Relaxed crystal structures

Bi4Ta2O11 (P-1), relaxed in HSE06:
{"group": "P-1", "cell": {"a": 6.621, "b": 7.65, "c": 10.021, "alpha": 79.13, "beta": 88.76, "gamma": 89.86}, "sites": [["Bi", "2i", 0.0588, 0.0504, 0.313], ["Bi", "2i", 0.0953, 0.5463, 0.3272], ["Bi", "2i", 0.2455, 0.8737, 0.0265], ["Bi", "2i", 0.2706, 0.3763, 0.0186], ["Ta", "2i", 0.4191, 0.2028, 0.6924], ["Ta", "2i", 0.4248, 0.7037, 0.6856], ["O", "2i", 0.0387, 0.084, 0.1043], ["O", "2i", 0.0949, 0.6164, 0.1168], ["O", "2i", 0.1401, 0.2561, 0.6571], ["O", "2i", 0.1389, 0.6559, 0.6812], ["O", "2i", 0.2792, 0.2664, 0.2643], ["O", "2i", 0.2802, 0.8553, 0.2625], ["O", "2i", 0.3528, 0.9464, 0.7154], ["O", "2i", 0.3948, 0.1813, 0.8943], ["O", "2i", 0.4175, 0.6291, 0.9014], ["O", "2i", 0.4905, 0.4548, 0.6838], ["O", "2i", 0.4902, 0.7814, 0.4988]]}

BaTa2O6 (P-31m), relaxed in HSE06:
{"group": "P-31m", "cell": {"a": 5.348, "c": 5.691}, "sites": [["Ba", "1a", 0, 0, 0], ["Ta", "2d", "1/3", "2/3", 0.5], ["O", "6k", 0.3947, 0, 0.3046]]}

BaTa2O6 (Pbam), relaxed in HSE06:
{"group": "Pbam", "cell": {"a": 6.077, "b": 10.504, "c": 3.908}, "sites": [["Ba", "2a", 0, 0, 0], ["Ta", "4h", 0.0505, 0.3513, 0.5], ["O", "4g", 0.0842, 0.3489, 0], ["O", "4h", 0.1216, 0.8, 0.5], ["O", "4h", 0.1968, 0.5344, 0.5]]}

BaTa2O6 (P-31m), relaxed in r2SCAN:
{"group": "P-31m", "cell": {"a": 5.351, "c": 5.679}, "sites": [["Ba", "1a", 0, 0, 0], ["Ta", "2d", "1/3", "2/3", 0.5], ["O", "6k", 0.3952, 0, 0.303]]}

AlTa2O6 (P42/mnm), relaxed in HSE06:
{"group": "P4_2/mnm", "cell": {"a": 4.629, "c": 8.954}, "sites": [["Al", "2a", 0, 0, 0], ["Ta", "4e", 0, 0, 0.3395], ["O", "4f", 0.2862, 0.2862, 0], ["O", "8j", 0.3053, 0.3053, 0.3394]]}

Ba3MgTa2O9 (P-3m1), relaxed in HSE06:
{"group": "P-3m1", "cell": {"a": 5.773, "c": 7.095}, "sites": [["Ba", "1a", 0, 0, 0], ["Ba", "2d", "1/3", "2/3", 0.3365], ["Mg", "1b", 0, 0, 0.5], ["Ta", "2d", "1/3", "2/3", 0.8232], ["O", "3e", 0.5, 0, 0], ["O", "6i", 0.1722, 0.8278, 0.6758]]}
